Relaxed surfaces of Y6WO12 (R-3)

Miller indices refer to the conventional cell with roughly a = 9.7 Å, c = 9.3 Å. A slab's termination, or an adsorbate's site, needn't be the most stable one. Unless it was free, the lattice is the bulk crystal's, which may come from another functional.

A (0001) slab (36 O, 3 W and 18 Y atoms), relaxed in r2SCAN:
57
Lattice="9.7615 0 0 4.8807 8.4537 0 0 0 23.61" pbc="T T F"
O 1.622 0.381 7.786
O 8.62 1.214 7.786
O 4.4 6.859 7.786
O 10.964 4.082 8.086
O 7.814 5.371 8.086
O 10.506 7.454 8.086
Y 8.919 3.517 8.547
Y 12.018 5.965 8.547
Y 8.348 7.425 8.547
W 0 0 8.624
Y 6.41 0.908 8.96
Y 2.462 2.448 8.96
Y 5.77 5.097 8.96
O 4.12 1.008 9.237
O 6.829 3.064 9.237
O 3.694 4.382 9.237
O 10.238 1.591 9.821
O 6.02 7.246 9.821
O 13.027 8.071 9.821
O 9.136 4.14 10.751
O 11.37 5.842 10.751
O 8.779 6.925 10.751
O 6.149 1.164 11.154
O 2.814 2.546 11.154
O 5.679 4.744 11.154
Y 4.06 0.713 11.572
Y 7.114 3.16 11.572
Y 3.468 4.581 11.572
W 9.761 5.636 11.805
Y 10.582 2.105 12.038
Y 6.293 6.691 12.038
Y 12.409 8.112 12.038
O 2.067 0.272 12.456
O 8.493 1.654 12.456
O 4.082 6.528 12.456
O 10.744 4.346 12.859
O 8.153 5.43 12.859
O 10.387 7.131 12.859
O 4.405 1.227 13.789
O 6.496 3.201 13.789
O 3.741 4.026 13.789
O 10.522 1.81 14.373
O 6.068 6.89 14.373
O 12.694 8.208 14.373
Y 2.419 0.37 14.65
Y 8.232 1.91 14.65
Y 3.991 6.174 14.65
W 4.881 2.818 14.986
Y 11.175 3.847 15.063
Y 7.505 5.306 15.063
Y 10.604 7.755 15.063
O 9.017 3.817 15.524
O 11.709 5.9 15.524
O 8.559 7.19 15.524
O 6.022 1.604 15.824
O 3.259 2.437 15.824
O 5.362 4.413 15.824

A (0001) slab with OH added as an adsorbate (1 H, 37 O, 3 W and 18 Y atoms, net moment 1 μB), relaxed in r2SCAN with the first 29 atoms held:
59
Lattice="9.7615 0 0 4.8807 8.4537 0 0 0 23.61" pbc="T T F"
O 1.622 0.381 6.536
O 8.62 1.214 6.536
O 4.4 6.859 6.536
O 10.964 4.082 6.836
O 7.814 5.371 6.836
O 10.506 7.454 6.836
Y 8.919 3.517 7.297
Y 12.018 5.965 7.297
Y 8.348 7.425 7.297
W 0 0 7.374
Y 6.41 0.908 7.71
Y 2.462 2.448 7.71
Y 5.77 5.097 7.71
O 4.12 1.008 7.987
O 6.829 3.064 7.987
O 3.694 4.382 7.987
O 10.238 1.591 8.571
O 6.02 7.246 8.571
O 13.027 8.071 8.571
O 9.136 4.14 9.501
O 11.37 5.842 9.501
O 8.779 6.925 9.501
O 6.149 1.164 9.904
O 2.814 2.546 9.904
O 5.679 4.744 9.904
Y 4.06 0.713 10.322
Y 7.114 3.16 10.322
Y 3.468 4.581 10.322
W 9.761 5.636 10.555
Y 10.571 2.144 10.751
Y 6.332 6.681 10.751
Y 12.381 8.083 10.751
O 2.031 0.278 11.237
O 8.507 1.621 11.235
O 4.105 6.556 11.235
O 10.813 4.401 11.578
O 8.166 5.342 11.578
O 10.305 7.163 11.579
O 4.367 1.216 12.59
O 6.526 3.173 12.591
O 3.751 4.064 12.591
O 10.613 1.975 12.994
O 6.165 6.73 12.992
O 12.507 8.206 12.991
Y 2.2 0.307 13.482
Y 8.396 1.752 13.482
Y 4.045 6.4 13.483
W 4.883 2.819 13.77
Y 11.351 3.907 13.753
Y 7.472 5.131 13.753
Y 10.47 7.872 13.753
O 9.119 3.768 14.252
O 11.703 6.011 14.253
O 8.465 7.129 14.254
O 5.988 1.578 14.62
O 3.257 2.481 14.621
O 5.403 4.395 14.621
O 4.879 8.452 14.703
H 14.635 8.452 15.663

A (0001) slab with OH added as an adsorbate (1 H, 37 O, 3 W and 18 Y atoms, net moment 1 μB), relaxed in r2SCAN with the first 29 atoms held:
59
Lattice="9.7615 0 0 4.8807 8.4537 0 0 0 23.61" pbc="T T F"
O 1.622 0.381 6.536
O 8.62 1.214 6.536
O 4.4 6.859 6.536
O 10.964 4.082 6.836
O 7.814 5.371 6.836
O 10.506 7.454 6.836
Y 8.919 3.517 7.297
Y 12.018 5.965 7.297
Y 8.348 7.425 7.297
W 0 0 7.374
Y 6.41 0.908 7.71
Y 2.462 2.448 7.71
Y 5.77 5.097 7.71
O 4.12 1.008 7.987
O 6.829 3.064 7.987
O 3.694 4.382 7.987
O 10.238 1.591 8.571
O 6.02 7.246 8.571
O 13.027 8.071 8.571
O 9.136 4.14 9.501
O 11.37 5.842 9.501
O 8.779 6.925 9.501
O 6.149 1.164 9.904
O 2.814 2.546 9.904
O 5.679 4.744 9.904
Y 4.06 0.713 10.322
Y 7.114 3.16 10.322
Y 3.468 4.581 10.322
W 9.761 5.636 10.555
Y 10.572 2.135 10.778
Y 6.279 6.71 10.765
Y 12.405 8.122 10.792
O 2.073 0.272 11.2
O 8.487 1.65 11.22
O 4.073 6.526 11.207
O 10.721 4.382 11.633
O 8.119 5.442 11.593
O 10.372 7.149 11.604
O 4.415 1.246 12.534
O 6.507 3.198 12.56
O 3.711 4.023 12.557
O 10.559 1.866 13.011
O 6.029 6.925 13.127
O 12.679 8.2 13.129
Y 2.41 0.399 13.393
Y 3.96 6.165 13.401
Y 8.288 1.864 13.455
W 4.907 2.803 13.734
Y 7.42 5.359 13.752
Y 10.589 7.731 13.811
Y 11.241 3.784 13.888
O 9.002 3.932 14.231
O 8.53 7.196 14.246
O 11.691 5.881 14.286
O 6.025 1.596 14.593
O 3.283 2.409 14.583
O 5.353 4.426 14.562
O 9.68 2.297 15.451
H 9.257 2.713 16.212

A (0001) slab with OH added as an adsorbate (1 H, 37 O, 3 W and 18 Y atoms, net moment 1 μB), relaxed in r2SCAN with the first 29 atoms held:
59
Lattice="9.7615 0 0 4.8807 8.4537 0 0 0 23.61" pbc="T T F"
O 1.622 0.381 6.536
O 8.62 1.214 6.536
O 4.4 6.859 6.536
O 10.964 4.082 6.836
O 7.814 5.371 6.836
O 10.506 7.454 6.836
Y 8.919 3.517 7.297
Y 12.018 5.965 7.297
Y 8.348 7.425 7.297
W 0 0 7.374
Y 6.41 0.908 7.71
Y 2.462 2.448 7.71
Y 5.77 5.097 7.71
O 4.12 1.008 7.987
O 6.829 3.064 7.987
O 3.694 4.382 7.987
O 10.238 1.591 8.571
O 6.02 7.246 8.571
O 13.027 8.071 8.571
O 9.136 4.14 9.501
O 11.37 5.842 9.501
O 8.779 6.925 9.501
O 6.149 1.164 9.904
O 2.814 2.546 9.904
O 5.679 4.744 9.904
Y 4.06 0.713 10.322
Y 7.114 3.16 10.322
Y 3.468 4.581 10.322
W 9.761 5.636 10.555
Y 10.589 2.093 10.802
Y 6.287 6.702 10.781
Y 12.396 8.095 10.783
O 2.072 0.266 11.232
O 8.495 1.637 11.21
O 4.085 6.53 11.215
O 8.107 5.385 11.543
O 10.726 4.341 11.626
O 10.394 7.123 11.594
O 6.518 3.228 12.539
O 3.759 4.02 12.512
O 4.384 1.233 12.576
O 10.531 1.8 13.147
O 12.665 8.189 13.127
O 6.029 6.89 13.208
Y 8.239 1.868 13.398
Y 3.959 6.164 13.416
Y 2.406 0.336 13.465
W 4.815 2.805 13.747
Y 7.342 5.084 13.679
O 8.649 6.89 13.703
Y 11.1 3.874 13.836
Y 10.611 7.798 13.883
O 8.96 3.779 14.308
O 11.694 5.907 14.334
O 6.044 1.665 14.557
O 3.216 2.508 14.59
O 5.305 4.413 14.577
O 8.728 8.249 15.369
H 8.528 7.585 16.038

A (0001) slab (36 O, 3 W and 18 Y atoms), relaxed in HSE06+D4 with the first 29 atoms held:
57
Lattice="9.7615 0 0 4.8807 8.4537 0 0 0 23.61" pbc="T T F"
O 1.622 0.381 6.536
O 8.62 1.214 6.536
O 4.4 6.859 6.536
O 10.964 4.082 6.836
O 7.814 5.371 6.836
O 10.506 7.454 6.836
Y 8.919 3.517 7.297
Y 12.018 5.965 7.297
Y 8.348 7.425 7.297
W 0 0 7.374
Y 6.41 0.908 7.71
Y 2.462 2.448 7.71
Y 5.77 5.097 7.71
O 4.12 1.008 7.987
O 6.829 3.064 7.987
O 3.694 4.382 7.987
O 10.238 1.591 8.571
O 6.02 7.246 8.571
O 13.027 8.071 8.571
O 9.136 4.14 9.501
O 11.37 5.842 9.501
O 8.779 6.925 9.501
O 6.149 1.164 9.904
O 2.814 2.546 9.904
O 5.679 4.744 9.904
Y 4.06 0.713 10.322
Y 7.114 3.16 10.322
Y 3.468 4.581 10.322
W 9.761 5.636 10.555
Y 10.585 2.099 10.766
Y 6.287 6.691 10.766
Y 12.412 8.117 10.766
O 2.065 0.266 11.183
O 8.498 1.655 11.183
O 4.079 6.532 11.183
O 10.734 4.346 11.591
O 8.158 5.438 11.591
O 10.392 7.123 11.591
O 4.394 1.231 12.505
O 6.498 3.189 12.505
O 3.75 4.033 12.505
O 10.529 1.812 13.092
O 6.066 6.883 13.092
O 12.689 8.213 13.092
Y 2.416 0.365 13.358
Y 8.238 1.91 13.358
Y 3.989 6.179 13.358
W 4.881 2.818 13.696
Y 11.168 3.85 13.77
Y 7.511 5.311 13.77
Y 10.605 7.747 13.77
O 9.014 3.817 14.218
O 11.71 5.898 14.218
O 8.56 7.192 14.218
O 6.009 1.605 14.523
O 3.266 2.447 14.523
O 5.367 4.401 14.523

A (0001) slab with OH added as an adsorbate (1 H, 37 O, 3 W and 18 Y atoms, net moment 1 μB), relaxed in HSE06+D4 with the first 29 atoms held:
59
Lattice="9.7615 0 0 4.8807 8.4537 0 0 0 23.61" pbc="T T F"
O 1.622 0.381 6.536
O 8.62 1.214 6.536
O 4.4 6.859 6.536
O 10.964 4.082 6.836
O 7.814 5.371 6.836
O 10.506 7.454 6.836
Y 8.919 3.517 7.297
Y 12.018 5.965 7.297
Y 8.348 7.425 7.297
W 0 0 7.374
Y 6.41 0.908 7.71
Y 2.462 2.448 7.71
Y 5.77 5.097 7.71
O 4.12 1.008 7.987
O 6.829 3.064 7.987
O 3.694 4.382 7.987
O 10.238 1.591 8.571
O 6.02 7.246 8.571
O 13.027 8.071 8.571
O 9.136 4.14 9.501
O 11.37 5.842 9.501
O 8.779 6.925 9.501
O 6.149 1.164 9.904
O 2.814 2.546 9.904
O 5.679 4.744 9.904
Y 4.06 0.713 10.322
Y 7.114 3.16 10.322
Y 3.468 4.581 10.322
W 9.761 5.636 10.555
Y 6.276 6.71 10.745
Y 10.575 2.127 10.756
Y 12.408 8.126 10.771
O 2.074 0.266 11.177
O 8.493 1.65 11.196
O 4.07 6.531 11.184
O 10.712 4.382 11.614
O 8.125 5.45 11.577
O 10.378 7.139 11.588
O 4.403 1.255 12.501
O 6.502 3.184 12.527
O 3.711 4.035 12.529
O 10.566 1.862 12.983
O 6.029 6.92 13.094
O 12.673 8.205 13.098
Y 2.411 0.397 13.351
Y 8.293 1.863 13.412
Y 3.962 6.171 13.36
W 4.907 2.802 13.698
Y 7.424 5.368 13.715
Y 11.246 3.789 13.83
Y 10.593 7.718 13.77
O 9.01 3.93 14.152
O 11.697 5.879 14.235
O 8.532 7.201 14.196
O 6.006 1.597 14.548
O 3.287 2.42 14.534
O 5.363 4.416 14.513
O 9.604 2.321 15.407
H 9.166 2.741 16.153
